Relaxed structures: Ni(001) on Si-ended La2SiO5(010) (X1 oxyorthosilicate structure)

The metal film is strained to fit the substrate, and the learned potential PET-MAD placed it. DFT then relaxed the substrate's upper half and the film's two nearest planes, with the rest of the film rigid.

The substrate's slab alone (32 La, 80 O and 16 Si atoms), relaxed in r2SCAN+rVV10:
128
Lattice="7.0313 0 0 1.126 17.612 0 0 0 31.9661" pbc="T T F"
O 0.143 1.628 5.527
O 2.552 3.244 5.532
La 7.262 4.058 5.5
O 5.361 5.213 5.527
O 4.222 10.434 5.527
O 6.63 12.05 5.532
La 4.309 12.864 5.5
O 2.408 14.02 5.527
La 2.354 1.111 5.811
La 6.432 9.917 5.811
O 1.194 8.275 6.487
O 5.273 17.081 6.487
La 3.935 4.529 7.015
La 0.982 13.335 7.015
O 1.504 5.578 7.095
O 5.582 14.384 7.095
La 5.957 1.136 7.429
La 3.005 9.942 7.429
O 6.211 3.433 7.473
O 3.258 12.239 7.473
Si 1.456 7.134 7.601
Si 5.534 15.94 7.601
O 3.751 1.999 7.805
O 0.798 10.805 7.805
O 1.385 1.006 8.055
O 5.463 9.812 8.055
O 2.86 7.541 8.376
O 6.939 16.347 8.376
O 7.349 7.122 8.813
O 4.396 15.928 8.813
Si 2.566 1.809 8.922
Si 6.645 10.615 8.922
La 7.137 4.657 9.191
O 4.874 5.478 9.228
La 4.184 13.463 9.191
O 1.921 14.284 9.228
O 2.184 3.332 9.354
O 6.262 12.138 9.354
La 5.084 7.829 9.542
La 2.131 16.635 9.542
O 6.316 0.836 10.131
O 3.363 9.642 10.131
O 2.873 0.88 10.206
O 6.952 9.687 10.206
La 1.556 7.848 10.911
La 5.635 16.654 10.911
O 5.946 3.371 11.02
La 3.622 4.504 10.999
O 2.994 12.177 11.02
La 7.7 13.31 10.999
O 1.389 5.478 11.103
O 5.468 14.284 11.103
Si 6.129 1.794 11.424
Si 3.176 10.6 11.424
O 3.756 7.014 11.508
O 7.834 15.82 11.508
O 6.229 7.628 11.762
O 3.276 16.434 11.762
O 4.873 1.211 12.289
O 1.92 10.017 12.289
O 0.327 1.808 12.521
O 4.405 10.614 12.521
Si 4.974 7.032 12.609
Si 2.021 15.838 12.609
O 2.737 3.405 12.947
O 6.816 12.211 12.947
La 0.471 4.35 12.976
O 5.164 5.468 13.023
La 4.55 13.156 12.976
O 2.211 14.274 13.023
La 2.561 1.004 13.055
La 6.639 9.81 13.055
O 1.094 7.897 13.86
O 4.686 7.958 13.886
O 5.172 16.703 13.86
O 1.733 16.764 13.886
La 6.091 1.167 14.703
La 3.138 9.973 14.703
O 6.263 3.549 14.776
La 3.973 4.194 14.816
O 1.836 5.488 14.815
O 3.311 12.355 14.776
La 1.02 13 14.816
O 5.915 14.294 14.815
O 1.428 1.227 15.206
Si 1.47 7.05 15.172
O 5.506 10.033 15.206
Si 5.549 15.856 15.172
O 3.869 1.726 15.393
O 0.916 10.532 15.393
O 2.642 7.837 16.022
O 6.721 16.643 16.022
Si 2.507 1.7 16.305
O 7.308 6.893 16.306
La 5.041 7.525 16.281
Si 6.586 10.506 16.305
O 4.356 15.699 16.306
La 2.089 16.331 16.281
O 4.854 5.231 16.797
O 1.901 14.037 16.797
O 2.46 3.217 16.881
La 7.304 4.44 16.915
O 6.539 12.023 16.881
La 4.351 13.246 16.915
O 6.686 1.969 17.07
O 3.734 10.775 17.07
O 2.379 0.584 17.51
O 6.458 9.39 17.51
O 2.036 5.598 18.442
La 1.66 7.945 18.449
O 6.115 14.405 18.442
La 5.738 16.751 18.449
O 4.36 8.008 18.465
O 1.407 16.814 18.465
La 3.776 4.278 18.613
La 7.855 13.084 18.613
Si 6.387 2.101 18.667
Si 3.435 10.907 18.667
O 6.197 3.717 18.907
O 3.245 12.523 18.907
Si 1.484 0.193 18.97
Si 5.562 8.999 18.97
O 5.031 1.357 19.088
O 2.079 10.163 19.088
O 0.753 1.575 19.454
O 4.832 10.381 19.454
O 6.736 8.275 19.747
O 3.783 17.081 19.747

The strained film alone (80 Ni atoms), relaxed in r2SCAN+rVV10:
80
Lattice="7.0313 0 0 1.126 17.612 0 0 0 31.9661" pbc="T T F"
Ni 0.376 0.401 21.952
Ni 3.892 0.401 21.952
Ni 2.247 2.162 21.952
Ni 5.762 2.162 21.952
Ni 0.601 3.923 21.952
Ni 4.117 3.923 21.952
Ni 2.472 5.685 21.952
Ni 5.987 5.685 21.952
Ni 0.827 7.446 21.952
Ni 4.342 7.446 21.952
Ni 2.697 9.207 21.952
Ni 6.213 9.207 21.952
Ni 1.052 10.968 21.952
Ni 4.568 10.968 21.952
Ni 2.922 12.729 21.952
Ni 6.438 12.729 21.952
Ni 1.277 14.491 21.952
Ni 4.793 14.491 21.952
Ni 3.148 16.252 21.952
Ni 6.663 16.252 21.952
Ni 2.134 0.401 23.585
Ni 5.65 0.401 23.585
Ni 0.489 2.162 23.585
Ni 4.004 2.162 23.585
Ni 2.359 3.923 23.585
Ni 5.875 3.923 23.585
Ni 0.714 5.684 23.585
Ni 4.23 5.684 23.585
Ni 2.584 7.446 23.585
Ni 6.1 7.446 23.585
Ni 0.939 9.207 23.585
Ni 4.455 9.207 23.585
Ni 2.81 10.968 23.585
Ni 6.325 10.968 23.585
Ni 1.164 12.729 23.585
Ni 4.68 12.729 23.585
Ni 3.035 14.49 23.585
Ni 6.551 14.49 23.585
Ni 1.39 16.252 23.585
Ni 4.905 16.252 23.585
Ni 0.375 0.4 25.317
Ni 3.891 0.4 25.317
Ni 2.246 2.161 25.317
Ni 5.761 2.161 25.317
Ni 0.6 3.922 25.317
Ni 4.116 3.922 25.317
Ni 2.471 5.683 25.317
Ni 5.986 5.683 25.317
Ni 0.825 7.444 25.317
Ni 4.341 7.444 25.317
Ni 2.696 9.206 25.317
Ni 6.212 9.206 25.317
Ni 1.051 10.967 25.317
Ni 4.566 10.967 25.317
Ni 2.921 12.728 25.317
Ni 6.437 12.728 25.317
Ni 1.276 14.489 25.317
Ni 4.792 14.489 25.317
Ni 3.146 16.25 25.317
Ni 6.662 16.25 25.317
Ni 2.133 0.4 27.051
Ni 5.649 0.4 27.051
Ni 0.488 2.161 27.051
Ni 4.003 2.161 27.051
Ni 2.358 3.922 27.051
Ni 5.874 3.922 27.051
Ni 0.713 5.683 27.051
Ni 4.229 5.683 27.051
Ni 2.583 7.444 27.051
Ni 6.099 7.444 27.051
Ni 0.938 9.206 27.051
Ni 4.454 9.206 27.051
Ni 2.808 10.967 27.051
Ni 6.324 10.967 27.051
Ni 1.163 12.728 27.051
Ni 4.679 12.728 27.051
Ni 3.034 14.489 27.051
Ni 6.549 14.489 27.051
Ni 1.388 16.25 27.051
Ni 4.904 16.25 27.051
